Relaxed surfaces of Te2AsSb3 (P-3m1)

Miller indices refer to the conventional cell with roughly a = 8.4 Å, c = 17.9 Å. A slab's termination, or an adsorbate's site, needn't be the most stable one. Unless it was free, the lattice is the bulk crystal's, which may come from another functional.

A (02-21) slab (18 As, 54 Sb and 36 Te atoms), relaxed in r2SCAN+D4 with the first 44 atoms held:
108
Lattice="8.4347 0 0 -4.2174 36.379 0 0 0 24.9407" pbc="T T F"
Te 2.028 4.746 10.508
Te 6.407 4.746 10.508
Te 0 23.049 10.532
Te 4.217 22.964 10.645
Te 0 33.805 10.718
Te 4.217 33.719 10.831
Te 2.028 15.643 10.855
Te 6.407 15.643 10.855
Sb 0 7.581 11.114
As 4.217 7.744 11.184
Sb -2.196 25.801 11.263
Sb 2.196 25.801 11.263
As 0 17.41 11.688
Sb 4.217 17.517 11.69
Sb -2.129 35.699 11.655
Sb 2.129 35.699 11.655
Sb 2.168 9.305 12.072
Sb 6.267 9.305 12.072
As 4.217 27.408 12.124
Sb 0 27.515 12.172
Te 0 1.467 12.47
Te 4.217 1.467 12.47
Te -2.109 19.656 12.47
Te 2.109 19.656 12.47
Sb 4.217 11.798 12.769
As 0 11.904 12.817
Sb -2.05 30.008 12.869
Sb 2.05 30.008 12.869
Sb 2.088 3.613 13.285
Sb 6.347 3.613 13.285
Sb 0 21.795 13.25
As 4.217 21.902 13.253
Sb 2.021 13.512 13.678
Sb 6.414 13.512 13.678
As 0 31.568 13.757
Sb 4.217 31.732 13.827
Te 0 5.593 14.11
Te -2.189 23.669 14.086
Te 2.189 23.669 14.086
Te 4.217 5.508 14.223
Te 0 16.349 14.296
Te 4.217 16.263 14.409
Te -2.189 34.566 14.433
Te 2.189 34.566 14.433
Te -0.001 14.613 7.185
Te 4.216 14.66 7.241
Te -1.983 32.98 7.18
Te 1.983 32.981 7.18
Sb 2.086 16.38 8.029
Sb 6.346 16.38 8.029
Sb 0 24.378 8.015
Sb 2.026 6.269 8.06
Sb 6.409 6.269 8.06
As 0 34.449 8.094
Sb 4.217 34.664 8.088
As 4.218 24.41 8.26
Sb -2.226 26.228 8.441
Sb 2.226 26.228 8.441
As 0 8.009 8.512
Sb 4.217 8.144 8.568
Te 2.034 0.677 9.057
Te 6.4 0.677 9.057
Te 4.217 18.829 9.089
Te 0 18.809 9.204
Sb 2.166 10.899 9.482
Sb 6.268 10.899 9.482
Sb 4.217 28.893 9.535
As 0 28.909 9.576
As 0 2.369 9.682
Sb 4.217 2.979 9.722
Sb -2.09 20.947 9.694
Sb 2.089 20.947 9.694
Sb -1.979 30.638 9.944
Sb 1.978 30.638 9.945
As 4.217 12.477 10.101
Sb 0 12.681 10.123
Sb 4.217 26.631 14.818
As 0 26.836 14.839
Sb 2.239 8.675 14.996
Sb 6.197 8.675 14.996
Sb -2.127 18.365 15.247
Sb 2.128 18.366 15.247
Sb 0 36.333 15.219
As 0 0.565 15.259
Sb 0 10.419 15.406
As 4.218 10.404 15.364
Sb -2.051 28.414 15.458
Sb 2.051 28.414 15.459
Te 4.218 20.503 15.737
Te 2.035 2.256 15.884
Te 6.4 2.256 15.883
Te 0.001 20.483 15.852
Sb 0 31.168 16.373
As 4.217 31.304 16.429
Sb 1.991 13.085 16.5
Sb 6.443 13.084 16.5
As 0 14.902 16.68
As 4.218 4.864 16.847
Sb 0 4.648 16.853
Sb 4.217 14.934 16.926
Sb -2.129 22.932 16.912
Sb 2.132 22.932 16.912
Sb -2.191 33.044 16.881
Sb 2.191 33.044 16.881
Te 0.001 24.653 17.7
Te 2.235 6.332 17.761
Te 6.201 6.332 17.761
Te 4.219 24.7 17.756

A (01-13) slab (18 As, 54 Sb and 36 Te atoms), relaxed in r2SCAN+D4 with the first 48 atoms held:
108
Lattice="8.4347 0 0 -4.2174 28.2443 0 0 0 29.1363" pbc="T T F"
Sb 0 0.684 11.54
As 4.217 0.6 11.606
Te 0 9.899 11.748
Te 4.217 9.905 11.89
Te -2.028 26.95 12.081
Te 2.028 26.95 12.081
Sb 2.088 7.845 12.364
Sb 6.347 7.845 12.364
Sb -2.05 17.148 12.429
Sb 2.05 17.148 12.429
As 0 15.378 12.73
Sb 4.217 15.207 12.779
Te 0 5.667 13.093
Te 4.217 5.667 13.093
Sb 0 24.372 13.407
As 4.217 24.202 13.456
Sb 2.088 3.49 13.822
Sb 6.347 3.49 13.822
Sb -2.168 22.431 13.758
Sb 2.168 22.431 13.758
Te 2.189 12.63 14.106
Te 6.245 12.63 14.106
Te 4.217 1.43 14.297
Te 0 1.436 14.438
Sb 0 10.651 14.646
As 4.217 10.735 14.58
As 0 19.948 14.828
Sb 4.217 20.061 14.797
Sb -2.021 18.158 15.179
Sb 2.021 18.158 15.179
Te 2.109 8.501 15.397
Te 6.326 8.501 15.397
Sb -2.021 27.088 15.616
Sb 2.021 27.088 15.616
Sb 4.217 25.186 15.998
As 0 25.299 15.967
Sb 4.217 6.352 16.149
As 0 6.268 16.214
Te 4.217 15.567 16.357
Te 0 15.572 16.498
Te 2.028 4.373 16.689
Te 6.407 4.373 16.689
Sb 2.129 13.512 16.973
Sb 6.305 13.512 16.973
Sb -2.168 22.816 17.037
Sb 2.168 22.816 17.037
As 4.217 21.045 17.338
Sb 0 20.875 17.388
Te 4.217 4.134 7.214
Te 0 4.21 7.407
Sb 2.117 2.035 7.941
Sb 6.318 2.04 7.94
Te 0 28.179 8.599
Te 4.217 28.159 8.555
Sb 4.218 18.843 9.047
As 0.001 18.689 9.1
Te 1.983 7.023 9.44
Te 6.452 7.024 9.441
Sb -2.043 16.98 9.442
Sb 2.044 16.979 9.441
Sb -2.087 25.847 9.396
Sb 2.086 25.844 9.398
Te 4.217 23.933 9.824
Sb 4.217 5.086 9.902
As 0 5.175 9.889
Te -0.001 23.892 9.853
Sb 0 14.228 10.346
As 4.217 14.135 10.39
Te 2.139 2.821 10.715
Te 6.296 2.821 10.714
Sb 2.192 12.408 10.887
Sb 6.243 12.408 10.887
Sb -2.203 21.489 11.05
Sb 2.203 21.49 11.05
Sb 0 19.677 11.587
As 4.217 19.762 11.56
Te 4.217 11.412 17.746
Te 0 11.369 17.839
As 4.218 1.482 17.927
Sb 0 1.663 17.916
Te -2.052 18.483 18.511
Te 2.05 18.482 18.511
Sb -2.046 28.045 18.469
Sb 2.046 28.045 18.469
Sb 2.124 9.09 18.585
Sb 6.31 9.09 18.584
Te 0 7.023 18.894
As -0.002 16.832 18.867
Te 4.217 7.069 19.086
Sb 4.217 16.437 19.108
As 4.217 25.441 19.266
Sb 0 25.5 19.255
Sb -2.229 23.694 19.781
Sb 2.229 23.694 19.781
Te 2.192 14.241 19.96
Te 6.243 14.242 19.959
Sb 2.034 4.472 20.052
Sb 6.401 4.472 20.052
Sb 4.218 2.629 20.326
As 0 2.773 20.323
As 4.216 12.507 20.328
Sb -0.001 11.823 20.773
Te 2.149 10.009 21.264
Te 6.285 10.009 21.264
Sb 2.178 0.024 21.508
Sb 6.258 0.024 21.508
As 0.001 26.544 21.745
Sb 4.218 26.39 21.787

A (01-12) slab (12 As, 36 Sb and 24 Te atoms), relaxed in r2SCAN+D4 with the first 28 atoms held:
72
Lattice="8.4347 0 0 0 23.0424 0 0 0 24.8381" pbc="T T F"
Te 0 4.631 10.404
Te 4.217 4.631 10.404
Te 4.217 0.239 10.736
Sb 2.088 2.352 10.683
Sb 6.347 2.352 10.683
Te 0 0.216 10.876
Sb 0 18.543 11.505
As 4.217 18.66 11.497
Sb 2.196 20.484 11.511
Sb 6.239 20.484 11.511
Sb 4.217 14.041 12.005
As 0 14.218 11.991
Sb 2.05 16.013 12.049
Sb 6.385 16.013 12.049
Te 2.189 11.25 12.789
Te 6.245 11.25 12.789
Sb 0 9.203 12.923
As 4.217 9.299 12.875
Te 2.109 6.947 13.229
Te 6.326 6.947 13.229
Sb 4.217 4.691 13.535
As 0 4.595 13.583
Te 2.028 2.643 13.669
Te 6.407 2.643 13.669
Sb 2.168 20.924 14.408
Sb 6.267 20.924 14.408
As 4.217 22.718 14.467
Sb 0 22.895 14.453
Te 2.005 6.357 7.169
Te 6.429 6.357 7.169
Sb 4.217 4.47 7.351
As 0 4.189 7.628
Te 2.032 2.183 7.746
Te 6.402 2.183 7.746
Sb 0 22.861 8.044
Te 2.184 20.767 8.241
Te 6.251 20.767 8.241
As 4.217 22.49 8.189
As 0 17.894 8.895
Sb 4.217 18.043 8.856
Sb 2.049 16.177 8.952
Sb 6.385 16.177 8.952
Sb 0 13.528 9.443
Te 4.217 9.08 9.509
As 4.217 13.324 9.469
Te 0 9.081 9.552
Sb 2.172 11.608 9.751
Sb 6.262 11.608 9.751
Sb 2.121 7.11 9.905
Sb 6.314 7.11 9.905
As 0 18.237 14.685
Sb 4.217 18.335 14.701
Sb 2.019 16.497 14.964
Sb 6.415 16.497 14.964
Te 4.217 9.383 15.572
Te 4.217 13.865 15.57
Te 0 13.843 15.656
Te 0 9.442 15.791
Sb 2.118 11.941 15.801
Sb 6.317 11.941 15.801
Sb 2.118 7.163 16.17
Sb 6.317 7.163 16.17
Te 0 5.062 16.349
Te 4.217 5.072 16.495
Sb 2.028 2.314 16.735
Sb 6.407 2.314 16.735
Sb 4.217 0.41 17.004
As 0 0.535 16.988
Sb 0 18.675 17.362
As 4.217 18.861 17.37
Sb 2.172 20.582 17.358
Sb 6.262 20.582 17.358

A (01-12) slab (12 As, 36 Sb and 24 Te atoms), relaxed in r2SCAN+D4 with the first 28 atoms held:
72
Lattice="8.4347 0 0 0 23.0424 0 0 0 24.8381" pbc="T T F"
Te 0 4.631 10.404
Te 4.217 4.631 10.404
Te 4.217 0.239 10.736
Sb 2.088 2.352 10.683
Sb 6.347 2.352 10.683
Te 0 0.216 10.876
Sb 0 18.543 11.505
As 4.217 18.66 11.497
Sb 2.196 20.484 11.511
Sb 6.239 20.484 11.511
Sb 4.217 14.041 12.005
As 0 14.218 11.991
Sb 2.05 16.013 12.049
Sb 6.385 16.013 12.049
Te 2.189 11.25 12.789
Te 6.245 11.25 12.789
Sb 0 9.203 12.923
As 4.217 9.299 12.875
Te 2.109 6.947 13.229
Te 6.326 6.947 13.229
Sb 4.217 4.691 13.535
As 0 4.595 13.583
Te 2.028 2.643 13.669
Te 6.407 2.643 13.669
Sb 2.168 20.924 14.408
Sb 6.267 20.924 14.408
As 4.217 22.718 14.467
Sb 0 22.895 14.453
Te 2.012 6.394 7.162
Te 6.422 6.394 7.162
Sb 4.217 4.503 7.335
As 0 4.168 7.628
Te 2.031 2.206 7.752
Te 6.404 2.206 7.752
Sb 0 22.834 8.041
Te 2.185 20.766 8.207
Te 6.25 20.766 8.207
As 4.217 22.485 8.179
Sb 4.217 18.045 8.85
Sb 2.046 16.179 8.896
Sb 6.389 16.179 8.896
As 0 17.894 8.877
Sb 0 13.559 9.441
As 4.217 13.34 9.46
Te 4.217 9.079 9.634
Te 0 9.073 9.654
Sb 2.171 11.63 9.723
Sb 6.263 11.63 9.723
Sb 2.12 7.073 9.906
Sb 6.315 7.073 9.906
As 0 18.254 14.687
Sb 4.217 18.348 14.711
Sb 2.017 16.503 14.958
Sb 6.418 16.503 14.958
Te 4.217 13.867 15.532
Te 4.217 9.404 15.596
Te 0 13.852 15.656
Te 0 9.458 15.817
Sb 2.118 11.948 15.797
Sb 6.317 11.948 15.797
Sb 2.116 7.184 16.147
Sb 6.319 7.184 16.147
Te 0 5.073 16.338
Te 4.217 5.078 16.489
Sb 2.03 2.312 16.71
Sb 6.404 2.312 16.71
Sb 4.217 0.405 17.002
As 0 0.535 16.985
Sb 0 18.688 17.379
As 4.217 18.871 17.38
Sb 2.167 20.588 17.376
Sb 6.268 20.588 17.376

A (21-33) slab (30 As, 90 Sb and 60 Te atoms), relaxed in r2SCAN+D4 with the first 54 atoms held:
180
Lattice="19.7145 0 0 -1.8044 22.2431 0 0 0 26.7209" pbc="T T F"
As 6.705 2.143 11.977
Sb 5.973 13.212 11.969
Te 16.694 15.686 11.961
Sb 2.527 3.359 12.059
Te 17.658 4.631 12.07
As 10.651 12.059 12.147
As 1.514 14.516 12.066
Sb 11.656 0.93 12.175
Te 13.399 5.885 12.174
Sb 15.143 10.84 12.173
Te 12.497 17.006 12.174
As 14.344 21.954 12.2
Te 9.141 7.138 12.278
Sb 4.557 8.411 12.288
As 3.766 19.496 12.282
As 0.379 9.626 12.371
Te 8.3 18.326 12.387
Sb -0.693 20.8 12.379
Sb 1.6 7.393 13.346
Sb 5.033 17.3 13.273
Te 15.757 19.761 13.261
Sb 4.607 1.196 13.435
Sb 15.161 3.637 13.388
Sb 10.745 4.893 13.439
Sb 5.898 6.043 13.376
Te 16.625 8.515 13.357
Te 12.497 9.81 13.426
Sb 14.25 14.726 13.413
Sb 0.672 18.424 13.416
Te 11.595 20.931 13.426
Te 8.369 11.105 13.495
Sb 3.68 12.226 13.505
Sb -0.618 13.577 13.475
Sb 9.834 15.983 13.463
Sb 0.247 2.319 13.579
Te 7.433 22.101 13.59
Te 16.694 1.293 14.465
As 4.901 9.993 14.48
Sb 4.168 21.062 14.472
As 1.514 0.123 14.57
Sb 0.723 11.209 14.563
Te 15.853 12.481 14.574
Te 12.497 2.613 14.678
As 14.344 7.561 14.704
Sb 9.851 8.78 14.678
Te 11.595 13.735 14.678
Sb 13.339 18.689 14.677
As 8.846 19.909 14.651
As 3.766 5.103 14.785
Te 7.337 14.988 14.782
Sb 2.753 16.26 14.792
Te 8.3 3.933 14.89
Sb 19.022 6.407 14.883
As 18.289 17.476 14.875
Te 16.276 1.493 7.019
Te 15.24 12.73 7.029
Te 11.166 13.92 7.117
Sb 17.8 17.627 7.138
Te 12.199 2.82 7.261
As 18.61 6.435 7.38
Sb 13.84 7.481 7.376
As 1.903 16.188 7.356
Sb 2.887 5.16 7.451
Sb 5.853 14.924 7.633
As 13.09 18.674 7.616
As 6.722 3.666 7.722
Sb 3.125 13.85 7.863
Te 0.18 4.271 7.998
Te -0.586 15.341 7.97
Sb 4.142 2.616 8.061
Sb 15.951 21.53 8.076
Sb 13.644 0.616 8.211
Sb 16.651 10.654 8.153
Sb 12.686 11.852 8.215
Te 10.64 17.964 8.168
Te 15.256 5.263 8.339
Te 11.409 6.486 8.328
Te 14.403 16.473 8.299
Sb 0.873 20.11 8.529
Sb 8.546 1.954 8.613
Sb 5.583 7.628 8.566
Sb 1.823 8.81 8.638
Sb 7.599 12.836 8.615
Sb 4.934 18.649 8.641
As 12.796 4.302 9.369
Sb 7.366 5.556 9.444
Te 18.903 7.998 9.448
Sb 11.789 15.468 9.406
Sb 17.206 2.942 9.477
Sb 2.255 17.766 9.507
Te 17.99 19.161 9.484
Te 14.436 9.29 9.563
As 6.334 16.611 9.608
As 3.147 6.687 9.654
As 16.425 14.233 9.75
Te 13.578 20.383 9.687
Te 9.338 21.653 9.74
Sb 6.341 0.565 9.827
As 5.516 11.67 9.817
As 2.264 1.829 9.874
Te 10.219 10.575 9.888
Sb 1.213 12.985 9.879
Te 18.615 0.63 10.358
Sb 6.694 9.364 10.599
Te 17.56 12.001 10.582
Te 14.459 2.04 10.762
Te 13.346 13.149 10.816
Sb 5.806 20.368 10.787
Sb 1.563 21.794 10.825
Te 10.077 3.251 10.863
Sb 2.452 10.552 10.909
Te 9.12 14.185 10.901
Sb 15.23 18.04 10.852
Sb 16.119 6.842 10.976
Sb 11.583 8.291 11.016
Sb 10.747 19.428 10.959
Sb 5.362 4.334 11.112
Sb 4.406 15.525 11.099
Sb 0.923 5.625 11.156
Sb 0.062 16.633 11.188
Sb 5.273 3.025 15.686
Sb 0.888 4.089 15.746
Sb 4.394 14.044 15.738
Sb -0.082 15.278 15.738
Te 15.858 5.455 15.914
Te 7.331 7.726 15.883
Te 14.938 16.42 15.93
Te 6.464 18.872 15.932
Sb 9.85 1.479 16.031
Te 11.665 6.517 15.965
Sb 2.871 9.056 15.961
Sb 9.03 12.664 16.017
Te 10.512 17.591 16.016
Sb 1.936 20.086 16.038
Sb 17.385 21.473 16.043
Sb 13.327 11.613 16.086
Sb 14.095 0.346 16.166
Sb 18.325 10.248 16.272
As 3.1 17.817 16.941
Sb 4.216 6.61 16.978
As -0.22 7.934 17.032
Te 14.796 9.1 17.012
Sb -1.036 19.046 17.015
As 18.655 2.993 17.201
As 8.93 5.07 17.168
As 2.226 12.896 17.224
Sb 7.902 16.389 17.227
Te 9.438 21.411 17.175
Sb 3.037 1.812 17.313
Te 13.72 20.191 17.267
Te 10.199 10.314 17.39
Sb 17.655 14.021 17.404
Te 7.104 0.496 17.518
Sb 13.142 4.022 17.485
Te 6.209 11.698 17.599
As 12.11 15.094 17.553
Sb 0.351 0.955 18.171
Sb 17.396 6.762 18.212
Sb 7.615 9.295 18.18
Sb 3.538 10.766 18.223
Sb 16.463 17.648 18.225
Sb 6.758 20.42 18.211
Sb -0.239 11.965 18.275
Sb 2.632 21.732 18.311
Te 10.459 3.267 18.422
Sb 12.607 7.884 18.422
Te 13.65 13.104 18.444
Te 14.684 1.85 18.475
Te 9.717 14.306 18.467
Sb 11.506 18.921 18.551
Te 5.764 4.192 18.732
Te 5.074 15.416 18.737
Sb 1.176 17.025 18.721
Sb 2.166 5.762 18.928
As 18.314 15.96 19.073
Sb 19.166 4.691 19.167
As 3.394 3.422 19.442
Sb 2.527 14.524 19.37
Te 12.787 16.686 19.578
Te 13.857 5.758 19.655

A (21-33) slab (30 As, 90 Sb and 60 Te atoms), relaxed in r2SCAN+D4 with the first 54 atoms held:
180
Lattice="19.7145 0 0 -1.8044 22.2431 0 0 0 26.7209" pbc="T T F"
As 6.705 2.143 11.977
Sb 5.973 13.212 11.969
Te 16.694 15.686 11.961
Sb 2.527 3.359 12.059
Te 17.658 4.631 12.07
As 10.651 12.059 12.147
As 1.514 14.516 12.066
Sb 11.656 0.93 12.175
Te 13.399 5.885 12.174
Sb 15.143 10.84 12.173
Te 12.497 17.006 12.174
As 14.344 21.954 12.2
Te 9.141 7.138 12.278
Sb 4.557 8.411 12.288
As 3.766 19.496 12.282
As 0.379 9.626 12.371
Te 8.3 18.326 12.387
Sb -0.693 20.8 12.379
Sb 1.6 7.393 13.346
Sb 5.033 17.3 13.273
Te 15.757 19.761 13.261
Sb 4.607 1.196 13.435
Sb 15.161 3.637 13.388
Sb 10.745 4.893 13.439
Sb 5.898 6.043 13.376
Te 16.625 8.515 13.357
Te 12.497 9.81 13.426
Sb 14.25 14.726 13.413
Sb 0.672 18.424 13.416
Te 11.595 20.931 13.426
Te 8.369 11.105 13.495
Sb 3.68 12.226 13.505
Sb -0.618 13.577 13.475
Sb 9.834 15.983 13.463
Sb 0.247 2.319 13.579
Te 7.433 22.101 13.59
Te 16.694 1.293 14.465
As 4.901 9.993 14.48
Sb 4.168 21.062 14.472
As 1.514 0.123 14.57
Sb 0.723 11.209 14.563
Te 15.853 12.481 14.574
Te 12.497 2.613 14.678
As 14.344 7.561 14.704
Sb 9.851 8.78 14.678
Te 11.595 13.735 14.678
Sb 13.339 18.689 14.677
As 8.846 19.909 14.651
As 3.766 5.103 14.785
Te 7.337 14.988 14.782
Sb 2.753 16.26 14.792
Te 8.3 3.933 14.89
Sb 19.022 6.407 14.883
As 18.289 17.476 14.875
Te 16.27 1.495 7.02
Te 15.255 12.74 7.033
Te 11.184 13.925 7.105
Sb 17.869 17.653 7.149
Te 12.179 2.834 7.261
As 18.611 6.43 7.393
Sb 13.813 7.48 7.384
As 1.927 16.19 7.377
Sb 2.908 5.173 7.456
Sb 5.865 14.936 7.629
As 13.05 18.667 7.624
As 6.729 3.674 7.713
Sb 3.145 13.849 7.871
Te 0.2 4.278 8
Te -0.557 15.342 7.97
Sb 4.145 2.628 8.072
Sb 16.682 10.657 8.141
Sb 15.927 21.534 8.085
Sb 13.628 0.631 8.213
Sb 12.705 11.853 8.213
Te 10.606 17.945 8.188
Te 11.38 6.491 8.34
Te 14.394 16.483 8.295
Te 15.222 5.257 8.352
Sb 0.857 20.084 8.531
Sb 8.55 1.954 8.596
Sb 5.599 7.642 8.563
Sb 1.839 8.818 8.639
Sb 7.604 12.843 8.6
Sb 4.962 18.668 8.624
As 12.767 4.296 9.386
Sb 7.373 5.56 9.439
Te 18.92 8.006 9.445
Sb 11.776 15.445 9.417
Sb 17.214 2.958 9.469
Sb 2.278 17.771 9.532
Te 17.978 19.154 9.519
Te 14.435 9.289 9.562
As 6.338 16.622 9.606
As 3.159 6.698 9.662
As 16.402 14.23 9.74
Te 13.554 20.385 9.686
Te 9.325 21.644 9.74
Sb 6.344 0.573 9.826
As 5.53 11.676 9.811
As 2.254 1.832 9.876
Te 10.22 10.578 9.888
Sb 1.22 12.989 9.881
Te 18.588 0.635 10.375
Sb 6.702 9.368 10.605
Te 17.565 12.004 10.558
Te 14.436 2.045 10.754
Te 13.348 13.148 10.816
Sb 5.809 20.376 10.788
Sb 1.556 21.8 10.82
Te 10.063 3.243 10.859
Sb 2.455 10.558 10.918
Te 9.129 14.199 10.902
Sb 15.212 18.027 10.856
Sb 16.108 6.845 10.977
Sb 11.595 8.293 11.008
Sb 10.738 19.425 10.96
Sb 5.368 4.337 11.109
Sb 4.406 15.528 11.096
Sb 0.93 5.628 11.153
Sb 0.065 16.634 11.189
Sb 5.262 3.022 15.69
Sb -0.086 15.275 15.743
Sb 0.884 4.085 15.751
Sb 4.393 14.059 15.766
Te 15.858 5.452 15.92
Te 7.333 7.731 15.904
Te 14.938 16.417 15.934
Te 6.469 18.875 15.92
Sb 9.857 1.489 16.026
Te 11.655 6.511 15.962
Sb 2.871 9.06 15.96
Sb 9.032 12.66 16.003
Te 10.524 17.597 16.011
Sb 1.931 20.085 16.032
Sb 13.243 11.584 16.11
Sb 17.386 21.477 16.051
Sb 14.123 0.359 16.159
Sb 18.315 10.251 16.26
As 3.097 17.819 16.937
Sb 4.216 6.609 16.975
As -0.23 7.939 17.029
Te 14.769 9.099 17.013
Sb -1.042 19.042 17.017
As 18.653 2.99 17.214
As 8.951 5.085 17.159
As 2.202 12.88 17.216
Sb 7.952 16.383 17.229
Te 9.429 21.414 17.18
Sb 3.019 1.796 17.298
Te 13.737 20.198 17.26
Te 10.252 10.325 17.352
Sb 17.639 14.024 17.407
Te 7.099 0.513 17.504
Sb 13.153 4.033 17.487
Te 6.218 11.685 17.576
As 12.133 15.092 17.565
Sb 0.333 0.946 18.195
Sb 17.393 6.767 18.218
Sb 7.626 9.301 18.189
Sb 3.538 10.766 18.216
Sb 16.458 17.65 18.23
Sb 6.77 20.438 18.193
Sb -0.268 11.959 18.281
Sb 2.641 21.73 18.302
Te 10.467 3.273 18.42
Sb 12.602 7.881 18.439
Te 14.706 1.863 18.468
Te 13.643 13.097 18.457
Te 9.726 14.305 18.462
Sb 11.521 18.921 18.553
Te 5.761 4.201 18.708
Te 5.034 15.401 18.671
Sb 1.168 17.013 18.716
Sb 2.17 5.753 18.928
As 18.304 15.956 19.081
Sb 19.164 4.695 19.172
As 3.394 3.411 19.424
Sb 2.498 14.506 19.364
Te 12.797 16.688 19.59
Te 13.865 5.749 19.664
